Relaxed structures from a DFT study of a vacancy of In in InP (F-43m)

They can include metastable forms and reference structures, such as a clean host or a free molecule. Learned potentials proposed many of the starting structures, and made any amorphous part.

A periodic cell (In107P108, net moment 1 μB), relaxed in HSE06:
215
Lattice="0 0 17.7201 0 17.7203 0 -17.7203 0 0" pbc="T T T"
In -14.781 8.883 0.001
In -8.849 8.871 0.001
In -2.945 8.875 0.014
In -11.84 11.841 0
In -5.883 11.846 0.021
In -0.02 11.872 0.017
In -8.851 14.775 0.01
In -2.92 2.901 0.059
In -14.808 14.807 0.071
In -2.909 15.103 0.416
P -16.301 1.397 1.299
P -4.399 1.408 1.483
P -10.327 1.48 1.475
P -13.275 4.446 1.476
P -7.364 4.415 1.472
P -1.468 4.442 1.464
P -16.248 7.392 1.477
P -10.327 7.388 1.476
P -4.426 7.382 1.474
P -13.299 10.348 1.479
P -7.373 10.348 1.48
P -1.48 10.358 1.488
P -16.28 13.327 1.515
P -10.336 13.29 1.474
P -4.422 13.311 1.522
P -7.367 16.24 1.48
P -13.256 16.251 1.469
In -2.908 17.304 2.617
In -11.815 2.947 2.945
In -5.879 2.918 2.936
In -0.086 2.856 2.897
In -14.789 5.891 2.944
In -8.852 5.894 2.944
In -11.828 8.851 2.948
In -0.173 14.859 2.863
In -14.808 17.649 2.913
In -8.851 17.71 2.945
In -2.956 5.906 2.952
In -5.912 8.852 2.955
In -0.007 8.871 2.951
In -14.781 11.83 2.955
In -8.879 11.794 2.957
In -2.971 11.81 2.987
In -5.942 14.725 2.995
In -11.803 14.757 2.963
P -1.552 1.261 4.238
P -13.339 1.463 4.372
P -7.373 1.466 4.421
P -16.281 4.351 4.358
P -10.336 4.42 4.424
P -4.418 4.405 4.413
P -13.309 7.367 4.424
P -7.381 7.366 4.432
P -1.475 7.379 4.425
P -16.246 10.339 4.431
P -10.352 10.317 4.437
P -4.443 10.317 4.447
P -13.288 13.287 4.433
P -1.484 13.277 4.443
P -16.28 16.205 4.393
P -10.336 16.246 4.43
P -4.422 16.199 4.409
P -7.426 13.261 4.459
In -2.936 2.836 5.792
In -0.02 17.703 5.848
In -11.84 0 5.879
In -14.789 2.935 5.882
In -8.853 2.942 5.896
In -11.818 5.899 5.897
In -5.894 5.885 5.901
In -0.006 5.862 5.87
In -8.861 8.846 5.909
In -2.951 8.849 5.915
In -14.778 8.853 5.904
In -11.82 11.805 5.915
In -5.918 11.799 5.921
In -0.005 11.812 5.908
In -2.971 14.733 5.91
In -14.781 14.765 5.89
In -8.879 14.763 5.926
In -5.882 17.7 5.874
P -1.496 4.366 7.315
P -16.271 1.459 7.35
P -10.344 1.468 7.364
P -4.417 1.456 7.358
P -13.305 4.417 7.36
P -7.379 4.418 7.379
P -16.263 7.362 7.364
P -10.344 7.373 7.383
P -4.428 7.366 7.386
P -13.305 10.33 7.39
P -7.391 10.321 7.399
P -1.477 10.329 7.391
P -16.246 13.29 7.381
P -10.352 13.284 7.403
P -4.443 13.273 7.404
P -13.298 16.242 7.372
P -7.373 16.24 7.372
P -1.48 16.233 7.362
In -14.781 -0.001 8.837
In -8.849 -0.001 8.849
In -5.888 2.942 8.842
In -0.007 2.947 8.834
In -11.814 2.952 8.841
In -14.771 5.906 8.844
In -2.939 5.874 8.834
In -0.007 14.769 8.849
In -2.945 17.706 8.845
In -8.855 5.902 8.855
In -11.816 8.859 8.861
In -5.899 8.851 8.869
In -0.002 8.855 8.866
In -14.778 11.816 8.867
In -8.861 11.811 8.874
In -2.951 11.805 8.871
In -11.828 14.772 8.869
In -5.912 14.765 8.869
P -13.298 1.478 10.314
P -7.358 1.471 10.337
P -1.478 1.475 10.324
P -16.254 4.432 10.316
P -10.337 4.427 10.329
P -4.421 4.419 10.333
P -13.301 7.386 10.334
P -7.383 7.379 10.342
P -1.489 7.382 10.338
P -10.344 10.337 10.347
P -1.475 13.295 10.342
P -16.248 16.244 10.328
P -10.327 16.245 10.333
P -4.426 16.246 10.338
P -4.428 10.334 10.354
P -16.263 10.356 10.358
P -13.309 13.296 10.353
P -7.381 13.288 10.354
In -17.709 0.015 11.797
In -11.809 0.011 11.791
In -5.877 0.003 11.838
In -2.944 2.946 11.813
In -14.763 2.967 11.788
In -8.843 2.957 11.801
In -17.716 5.917 11.803
In -11.81 5.915 11.805
In -5.891 5.91 11.81
In -14.771 8.876 11.814
In -8.855 8.865 11.818
In -2.939 8.886 11.846
In -11.818 11.823 11.821
In -5.894 11.819 11.835
In -14.789 14.776 11.83
In -8.852 14.776 11.826
In -2.956 14.768 11.814
In -0.006 11.851 11.858
P -16.233 1.489 13.268
P -10.332 1.485 13.271
P -4.375 1.468 13.339
P -13.292 4.442 13.278
P -7.365 4.431 13.289
P -1.477 4.441 13.279
P -16.254 7.404 13.288
P -10.337 7.392 13.293
P -4.421 7.387 13.301
P -7.379 10.341 13.302
P -13.305 10.36 13.303
P -10.336 13.297 13.3
P -4.418 13.307 13.315
P -13.275 16.245 13.274
P -7.364 16.248 13.305
P -1.468 16.257 13.278
P -1.496 10.405 13.354
P -16.281 13.362 13.369
In -14.731 0.027 14.732
In -17.699 2.98 14.74
In -11.796 2.973 14.747
In -8.863 0.005 14.754
In -5.893 2.949 14.771
In -14.763 5.932 14.753
In -8.843 5.919 14.763
In -2.944 5.907 14.774
In -11.814 8.879 14.768
In -5.888 8.878 14.778
In -0.007 8.886 14.773
In -14.789 11.838 14.785
In -8.853 11.824 14.778
In -11.815 14.775 14.773
In -5.88 14.784 14.802
In -2.92 17.661 14.819
In -2.936 11.928 14.884
In -0.086 14.824 14.863
P -13.264 1.493 16.227
P -7.401 1.49 16.23
P -10.332 4.449 16.235
P -16.233 4.452 16.231
P -13.298 7.406 16.242
P -7.359 7.383 16.249
P -1.478 7.396 16.245
P -10.327 16.245 16.24
P -1.303 1.398 16.322
P -4.375 4.381 16.252
P -16.271 10.37 16.261
P -10.344 10.356 16.252
P -4.417 10.362 16.264
P -13.339 13.348 16.258
P -7.373 13.299 16.254
P -4.399 16.238 16.311
P -16.301 16.421 16.323
P -1.552 13.483 16.459
P -16.951 0.763 16.957
In -11.792 0.018 17.702
In -5.919 0.023 17.697
In -14.731 2.988 17.693
In -8.863 2.966 17.715
In -17.709 5.923 17.705
In -11.809 5.929 17.709
In -5.877 5.882 17.717

A periodic cell (In107P108, charge -3), relaxed in HSE06:
215
Lattice="0 0 17.7201 0 17.7203 0 -17.7203 0 0" pbc="T T T"
In -11.854 0.001 0
In -5.866 -0.001 0.001
In -8.86 2.945 0
In -11.826 5.894 0.005
In 0.001 5.866 0.001
In -14.775 8.86 0
In -8.86 8.86 -0.001
In -2.945 8.86 0
In -5.894 11.826 0.005
In -0.001 11.854 -0.001
In -8.86 14.775 0
In -14.856 2.864 0.087
In -2.864 14.856 0.087
P -16.411 1.317 1.31
P -1.317 16.41 1.31
P -10.345 1.474 1.474
P -4.394 1.471 1.473
P -13.302 4.418 1.465
P -7.378 4.424 1.478
P -1.471 4.394 1.473
P -16.246 7.376 1.474
P -10.339 7.382 1.475
P -4.424 7.378 1.478
P -13.297 10.343 1.477
P -7.382 10.338 1.475
P -1.474 10.345 1.474
P -16.251 13.329 1.47
P -10.343 13.297 1.477
P -4.418 13.302 1.465
P -7.376 16.246 1.474
P -13.329 16.251 1.47
In -8.86 0 2.945
In -14.86 0.09 2.86
In -17.633 2.864 2.865
In -5.876 2.929 2.93
In -8.858 5.9 2.948
In -2.93 5.876 2.93
In -11.821 8.863 2.947
In -5.9 8.858 2.948
In 0 8.86 2.945
In -14.793 11.846 2.927
In -8.863 11.821 2.947
In -11.846 14.793 2.928
In -0.09 14.86 2.86
In -2.864 17.633 2.865
In -11.832 2.951 2.951
In -14.769 5.889 2.951
In -2.951 11.832 2.951
In -5.889 14.769 2.951
P -13.304 1.465 4.416
P -7.378 1.477 4.425
P -1.472 1.472 4.394
P -16.255 4.418 4.418
P -10.337 4.428 4.428
P -4.425 4.425 4.425
P -13.292 7.384 4.428
P -7.382 7.382 4.429
P -1.478 7.378 4.425
P -16.243 10.343 4.423
P -10.339 10.339 4.428
P -4.428 10.337 4.428
P -13.297 13.297 4.423
P -7.384 13.292 4.428
P -1.465 13.304 4.416
P -10.343 16.243 4.423
P -16.251 16.251 4.391
P -4.418 16.255 4.418
In -11.828 0.007 5.892
In -0.001 0 5.867
In -8.858 2.948 5.901
In -2.929 2.929 5.877
In -14.769 2.951 5.888
In -17.715 5.894 5.894
In -11.817 5.904 5.903
In -5.898 5.898 5.899
In -14.773 8.863 5.899
In -8.861 8.861 5.902
In -2.949 8.858 5.901
In -11.823 11.823 5.897
In -5.904 11.817 5.903
In -0.007 11.828 5.892
In -14.793 14.793 5.874
In -8.863 14.773 5.899
In -2.951 14.769 5.888
In -5.894 17.715 5.894
P -16.246 1.474 7.375
P -10.339 1.475 7.381
P -4.424 1.477 7.379
P -13.292 4.428 7.383
P -7.381 4.428 7.383
P -1.477 4.424 7.379
P -16.245 7.382 7.382
P -10.337 7.383 7.383
P -4.428 7.381 7.383
P -13.292 10.339 7.381
P -7.383 10.337 7.383
P -1.475 10.339 7.382
P -16.243 13.297 7.377
P -10.339 13.292 7.381
P -4.428 13.292 7.383
P -13.297 16.243 7.377
P -7.382 16.245 7.382
P -1.474 16.246 7.375
In -14.775 0 8.86
In -8.86 0.001 8.86
In -2.945 0 8.861
In -11.82 2.948 8.862
In -5.899 2.948 8.859
In 0 2.945 8.861
In -14.772 5.9 8.862
In -8.86 5.903 8.861
In -2.948 5.899 8.86
In -11.818 8.861 8.86
In -5.903 8.86 8.86
In -0.001 8.86 8.86
In -14.773 11.821 8.857
In -8.861 11.818 8.86
In -2.948 11.82 8.862
In -11.821 14.773 8.857
In -5.9 14.772 8.862
In 0 14.775 8.86
P -13.296 1.477 10.342
P -7.38 1.474 10.34
P -1.473 1.473 10.345
P -16.242 4.424 10.342
P -10.337 4.428 10.339
P -4.426 4.426 10.34
P -13.291 7.382 10.338
P -7.382 7.382 10.338
P -1.474 7.38 10.34
P -16.245 10.338 10.338
P -10.337 10.337 10.337
P -4.428 10.337 10.339
P -13.292 13.292 10.337
P -7.382 13.291 10.338
P -1.477 13.296 10.342
P -16.246 16.246 10.344
P -10.338 16.245 10.338
P -4.424 16.242 10.342
In -5.891 0.005 11.829
In -14.79 2.93 11.844
In -8.861 2.948 11.821
In -2.949 2.949 11.835
In -11.821 5.898 11.822
In -5.902 5.902 11.818
In -0.005 5.891 11.829
In -14.772 8.858 11.82
In -8.86 8.86 11.817
In -2.948 8.861 11.821
In -17.715 11.826 11.826
In -11.817 11.817 11.816
In -5.898 11.821 11.822
In -14.769 14.769 11.832
In -8.858 14.772 11.82
In -2.93 14.79 11.844
In -11.826 17.715 11.826
In 0.001 -0.001 11.854
P -16.247 1.471 13.326
P -10.342 1.477 13.296
P -4.413 1.462 13.307
P -13.295 4.425 13.295
P -7.38 4.426 13.294
P -1.462 4.413 13.307
P -16.242 7.378 13.296
P -10.337 7.381 13.292
P -4.426 7.38 13.294
P -13.292 10.337 13.292
P -7.381 10.337 13.292
P -1.477 10.342 13.296
P -16.255 13.302 13.302
P -10.337 13.292 13.292
P -4.425 13.295 13.295
P -7.378 16.242 13.296
P -1.471 16.247 13.326
P -13.302 16.255 13.302
In -8.86 0 14.775
In -11.844 2.929 14.791
In -5.885 2.949 14.771
In -14.79 5.876 14.791
In -8.861 5.899 14.772
In -2.949 5.885 14.771
In -11.82 8.858 14.772
In -5.899 8.861 14.772
In 0 8.86 14.775
In -14.769 11.832 14.769
In -8.858 11.82 14.772
In -2.929 11.844 14.791
In -11.832 14.769 14.769
In -5.876 14.79 14.791
In -2.858 0.084 14.862
In -0.084 2.858 14.862
In -17.633 14.856 14.856
In -14.856 17.633 14.856
P -13.326 1.472 16.248
P -7.375 1.473 16.247
P -16.247 4.394 16.249
P -10.341 4.424 16.243
P -13.296 7.378 16.243
P -7.38 7.38 16.246
P -1.473 7.375 16.247
P -16.246 10.345 16.246
P -10.339 10.339 16.245
P -4.424 10.341 16.243
P -7.378 13.296 16.243
P -1.472 13.326 16.248
P -10.345 16.246 16.246
P -4.394 16.247 16.249
P -4.413 4.413 16.258
P -13.304 13.304 16.255
P -1.303 1.303 16.417
P -16.411 16.411 16.403
In -2.858 2.858 17.636
In -14.86 14.86 17.63
In -5.891 5.891 17.715
In -11.828 11.828 17.713

A periodic cell (In107P108, charge -2, net moment 1 μB), relaxed in HSE06:
215
Lattice="0 0 17.7201 0 17.7203 0 -17.7203 0 0" pbc="T T T"
In -11.834 5.883 0.005
In 0.002 5.869 -0.001
In 0 11.831 -0.001
In -11.848 17.718 -0.001
In -5.885 17.717 0
In -14.871 2.847 0.083
P -16.426 1.298 1.331
P -4.418 1.505 1.449
P -16.213 13.299 1.449
P -10.345 1.474 1.472
P -13.315 4.403 1.463
P -7.385 4.43 1.472
P -1.471 4.398 1.472
P -16.243 7.373 1.473
P -10.342 7.375 1.471
P -4.424 7.377 1.476
P -13.287 10.333 1.472
P -7.382 10.335 1.473
P -1.471 10.334 1.471
P -10.341 13.294 1.475
P -4.419 13.298 1.462
P -13.322 16.247 1.47
P -7.383 16.246 1.471
P -1.555 16.162 1.555
In -8.865 0.003 2.946
In -14.834 0.098 2.86
In -2.948 0.062 2.949
In -17.621 2.888 2.863
In -11.829 2.953 2.949
In -5.895 2.951 2.937
In -14.763 5.889 2.95
In -8.86 5.904 2.949
In -2.93 5.88 2.93
In -17.714 8.852 2.947
In -11.813 8.857 2.948
In -5.898 8.857 2.946
In -14.767 11.822 2.937
In -8.86 11.82 2.945
In -2.942 11.82 2.941
In -11.839 14.788 2.928
In -5.896 14.776 2.94
In -17.659 14.766 2.95
P -13.296 1.468 4.42
P -7.38 1.478 4.424
P -1.449 1.506 4.42
P -16.248 4.424 4.422
P -10.336 4.428 4.427
P -4.426 4.429 4.426
P -13.288 7.381 4.427
P -7.38 7.384 4.426
P -1.476 7.377 4.424
P -16.238 10.337 4.424
P -10.333 10.338 4.426
P -4.423 10.341 4.423
P -13.288 13.292 4.425
P -7.375 13.295 4.422
P -1.463 13.296 4.421
P -10.341 16.241 4.423
P -16.213 16.268 4.418
P -4.419 16.255 4.419
In -11.821 0.004 5.894
In -5.903 0.003 5.903
In -14.764 2.952 5.89
In -8.861 2.95 5.903
In -2.938 2.951 5.897
In -17.713 5.897 5.896
In -11.815 5.902 5.905
In -5.901 5.902 5.901
In -14.766 8.856 5.903
In -8.858 8.859 5.902
In -2.946 8.857 5.898
In -17.714 11.813 5.904
In -11.815 11.817 5.9
In -5.901 11.816 5.9
In -14.767 14.78 5.895
In -8.86 14.771 5.897
In -2.942 14.775 5.896
In 0 17.717 5.886
P -16.242 1.474 7.376
P -10.338 1.474 7.383
P -4.424 1.478 7.381
P -13.29 4.426 7.385
P -7.381 4.428 7.382
P -1.472 4.43 7.385
P -16.242 7.379 7.383
P -10.334 7.382 7.382
P -4.426 7.383 7.38
P -13.288 10.336 7.381
P -7.379 10.337 7.379
P -1.473 10.334 7.382
P -16.238 13.293 7.38
P -10.333 13.291 7.379
P -4.423 13.294 7.375
P -13.287 16.245 7.384
P -7.382 16.243 7.381
P -1.471 16.245 7.383
In -14.772 -0.001 8.862
In -8.862 0 8.863
In -2.947 0.003 8.865
In -17.718 2.944 8.863
In -11.82 2.946 8.865
In -5.903 2.95 8.862
In -14.771 5.896 8.865
In -8.861 5.902 8.861
In -2.949 5.903 8.861
In -17.717 8.853 8.863
In -11.815 8.856 8.86
In -5.903 8.859 8.858
In -14.766 11.813 8.86
In -8.858 11.814 8.857
In -2.946 11.818 8.859
In -17.714 14.77 8.864
In -11.813 14.768 8.859
In -5.898 14.771 8.859
P -13.297 1.475 10.345
P -7.382 1.474 10.339
P -1.472 1.473 10.344
P -16.241 4.419 10.346
P -10.338 4.426 10.339
P -4.427 4.427 10.337
P -13.29 7.378 10.338
P -7.382 7.381 10.335
P -1.47 7.374 10.342
P -16.242 10.333 10.338
P -10.334 10.334 10.334
P -4.426 10.336 10.333
P -13.288 13.289 10.335
P -7.38 13.29 10.333
P -1.476 13.292 10.339
P -16.243 16.244 10.343
P -10.342 16.246 10.341
P -4.424 16.241 10.339
In -5.894 0.004 11.822
In -14.791 2.925 11.848
In -8.865 2.946 11.821
In -2.949 2.952 11.83
In -11.822 5.894 11.822
In -5.905 5.901 11.816
In -0.005 5.882 11.834
In -14.771 8.851 11.82
In -8.861 8.856 11.815
In -2.949 8.855 11.813
In -17.713 11.82 11.819
In -11.815 11.811 11.814
In -5.901 11.816 11.814
In -14.763 14.767 11.827
In -8.86 14.768 11.813
In -2.93 14.786 11.836
In -11.834 17.712 11.833
In 0.002 17.717 11.847
P -16.253 1.463 13.33
P -10.346 1.475 13.297
P -4.418 1.466 13.297
P -13.297 4.42 13.296
P -7.384 4.425 13.292
P -1.461 4.401 13.315
P -16.241 7.371 13.297
P -10.338 7.378 13.29
P -4.427 7.379 13.289
P -13.29 10.331 13.29
P -7.381 10.335 13.288
P -1.472 10.331 13.286
P -16.248 13.294 13.292
P -10.336 13.289 13.288
P -4.426 13.291 13.287
P -7.385 16.244 13.286
P -1.471 16.244 13.318
P -13.315 16.254 13.314
In -8.863 -0.001 14.772
In -2.856 0.096 14.834
In -11.849 2.925 14.791
In -5.888 2.951 14.765
In -14.791 5.869 14.791
In -8.865 5.895 14.771
In -2.949 5.887 14.764
In -17.718 8.854 14.772
In -11.82 8.851 14.77
In -5.903 8.855 14.766
In -14.764 11.826 14.764
In -8.861 11.813 14.766
In -2.938 11.82 14.765
In -11.829 14.767 14.763
In -5.895 14.779 14.766
In -17.621 14.853 14.828
In -0.082 2.846 14.87
In -14.871 17.634 14.869
P -7.376 1.474 16.242
P -10.346 4.419 16.242
P -13.297 7.371 16.241
P -7.382 7.377 16.243
P -1.472 7.372 16.243
P -16.242 10.34 16.242
P -10.338 10.334 16.242
P -4.424 10.336 16.238
P -13.296 13.296 16.248
P -7.38 13.293 16.238
P -1.449 13.297 16.21
P -10.345 16.244 16.243
P -4.418 16.268 16.211
P -13.332 1.463 16.253
P -16.253 4.387 16.253
P -4.418 4.42 16.25
P -1.322 1.291 16.425
P -16.426 16.385 16.418
In -2.856 2.883 17.62
In -14.834 14.857 17.619
In -8.863 2.944 17.717
In -5.894 5.895 17.713
In -14.772 8.854 17.717
In -8.862 8.854 17.716
In -2.947 8.852 17.714
In -11.821 11.822 17.712
In -5.903 11.814 17.713
In -8.865 14.77 17.713
In -2.948 14.768 17.654

A periodic cell (In107P108, charge -1, net moment 2 μB), relaxed in HSE06:
215
Lattice="0 0 17.7201 0 17.7203 0 -17.7203 0 0" pbc="T T T"
In -2.955 2.914 0.006
In -14.784 8.879 0.001
In -8.845 8.876 0.001
In -2.944 8.872 0.012
In -11.824 11.824 -0.002
In -5.877 11.852 0.019
In -0.019 11.876 0.017
In -14.791 14.779 0.029
In -8.855 14.775 0.008
In -2.897 15.122 0.4
P -16.237 1.438 1.393
P -4.408 1.424 1.474
P -10.333 1.48 1.475
P -7.369 4.419 1.472
P -1.474 4.413 1.462
P -13.271 4.45 1.47
P -16.25 7.385 1.475
P -10.321 7.394 1.476
P -4.424 7.382 1.475
P -13.295 10.342 1.478
P -7.367 10.352 1.479
P -1.478 10.355 1.486
P -16.264 13.321 1.508
P -10.336 13.289 1.476
P -4.414 13.322 1.511
P -13.276 16.246 1.474
P -7.372 16.242 1.479
In -2.902 17.326 2.599
In -0.147 14.866 2.849
In -5.881 2.92 2.933
In -0.041 2.856 2.908
In -11.816 2.955 2.946
In -14.783 5.888 2.944
In -8.851 5.898 2.946
In -2.945 5.893 2.94
In -11.825 8.851 2.949
In -0.006 8.867 2.95
In -14.792 17.69 2.94
In -8.855 17.713 2.945
In -5.905 8.856 2.953
In -14.779 11.828 2.954
In -8.874 11.799 2.956
In -2.964 11.82 2.979
In -5.934 14.732 2.988
In -11.812 14.765 2.955
P -1.544 1.271 4.236
P -13.304 1.47 4.406
P -7.375 1.468 4.421
P -16.276 4.377 4.381
P -10.333 4.425 4.426
P -4.417 4.406 4.412
P -13.305 7.37 4.425
P -7.377 7.371 4.43
P -1.477 7.376 4.423
P -16.245 10.337 4.431
P -10.347 10.321 4.435
P -4.437 10.325 4.442
P -13.286 13.287 4.433
P -1.474 13.287 4.433
P -16.266 16.211 4.397
P -10.336 16.244 4.431
P -4.414 16.209 4.399
P -7.418 13.266 4.454
In -2.931 2.837 5.787
In -0.019 17.702 5.843
In -11.825 0.001 5.895
In -14.784 2.941 5.885
In -8.852 2.945 5.897
In -11.818 5.9 5.899
In -5.89 5.887 5.897
In -0.003 5.873 5.88
In -8.858 8.849 5.907
In -14.776 8.853 5.905
In -2.949 8.853 5.908
In -11.817 11.807 5.913
In -5.913 11.803 5.917
In -0.004 11.817 5.903
In -2.964 14.742 5.9
In -14.78 14.766 5.891
In -8.874 14.764 5.921
In -5.877 17.702 5.869
P -16.27 1.46 7.349
P -1.495 4.369 7.317
P -10.337 1.474 7.374
P -4.415 1.459 7.357
P -13.302 4.421 7.367
P -7.377 4.423 7.377
P -16.259 7.368 7.372
P -10.342 7.377 7.382
P -4.426 7.372 7.382
P -13.301 10.332 7.388
P -7.387 10.325 7.395
P -1.477 10.333 7.387
P -16.245 13.289 7.383
P -10.347 13.285 7.399
P -4.437 13.279 7.395
P -13.296 16.241 7.377
P -7.368 16.241 7.368
P -1.479 16.235 7.365
In -14.784 -0.001 8.841
In -8.846 -0.002 8.844
In -5.887 2.945 8.84
In -0.008 2.944 8.837
In -11.818 2.952 8.847
In -14.772 5.904 8.85
In -2.939 5.877 8.831
In -2.944 17.709 8.848
In -8.855 5.903 8.855
In -11.816 8.859 8.861
In -5.897 8.854 8.866
In -0.002 8.858 8.862
In -14.776 11.816 8.867
In -8.857 11.813 8.871
In -2.949 11.812 8.867
In -11.825 14.771 8.868
In -5.905 14.767 8.864
In -0.006 14.77 8.853
P -13.301 1.478 10.318
P -7.369 1.477 10.326
P -1.477 1.473 10.331
P -16.255 4.429 10.321
P -10.34 4.431 10.328
P -4.421 4.424 10.328
P -13.299 7.385 10.334
P -7.382 7.382 10.338
P -1.489 7.387 10.333
P -10.342 10.338 10.343
P -4.425 10.338 10.348
P -13.305 13.295 10.35
P -7.376 13.29 10.349
P -1.477 13.297 10.344
P -16.25 16.245 10.334
P -10.322 16.244 10.326
P -4.424 16.245 10.339
P -16.259 10.348 10.352
In -17.718 0.006 11.817
In -11.807 0.005 11.789
In -5.895 0.005 11.819
In -14.775 2.955 11.803
In -8.849 2.958 11.8
In -2.944 2.954 11.815
In -11.815 5.911 11.809
In -5.891 5.912 11.808
In -0.003 5.916 11.803
In -14.772 8.87 11.816
In -8.855 8.865 11.817
In -2.939 8.889 11.843
In -11.817 11.822 11.82
In -5.89 11.823 11.833
In -0.003 11.84 11.847
In -14.783 14.776 11.832
In -8.851 14.775 11.822
In -2.944 14.78 11.827
P -16.239 1.481 13.286
P -10.336 1.485 13.271
P -4.414 1.478 13.301
P -13.297 4.438 13.282
P -7.375 4.438 13.282
P -1.469 4.44 13.279
P -16.255 7.399 13.29
P -10.34 7.392 13.289
P -4.421 7.392 13.296
P -7.377 10.343 13.296
P -13.302 10.353 13.298
P -16.276 13.339 13.343
P -10.332 13.294 13.294
P -4.417 13.309 13.314
P -13.271 16.25 13.27
P -7.368 16.248 13.301
P -1.474 16.258 13.307
P -1.495 10.403 13.351
In -14.75 0.008 14.757
In -8.866 0.005 14.755
In -0.001 2.948 14.772
In -11.807 2.965 14.755
In -5.901 2.957 14.763
In -14.775 5.917 14.764
In -8.849 5.92 14.762
In -2.944 5.905 14.765
In -11.818 8.873 14.767
In -5.886 8.881 14.775
In -0.008 8.883 14.775
In -14.784 11.835 14.779
In -8.852 11.823 14.775
In -11.816 14.774 14.765
In -5.88 14.788 14.801
In -2.954 17.713 14.807
In -2.93 11.933 14.884
In -0.041 14.812 14.864
P -13.273 1.488 16.232
P -7.403 1.493 16.227
P -16.239 4.434 16.239
P -10.336 4.449 16.234
P -4.414 4.42 16.242
P -13.3 7.401 16.242
P -7.369 7.395 16.243
P -1.477 7.389 16.246
P -10.336 10.346 16.246
P -13.303 13.314 16.249
P -10.333 16.245 16.24
P -1.425 1.453 16.268
P -16.27 10.37 16.259
P -4.415 10.363 16.261
P -7.375 13.299 16.252
P -4.405 16.245 16.298
P -16.236 16.327 16.282
P -1.544 13.484 16.45
P -17.127 0.579 17.141
In -11.809 0.009 17.711
In -5.919 0.024 17.695
In -14.75 2.963 17.712
In -8.866 2.965 17.715
In -17.718 5.903 17.714
In -11.807 5.931 17.715
In -5.896 5.901 17.715
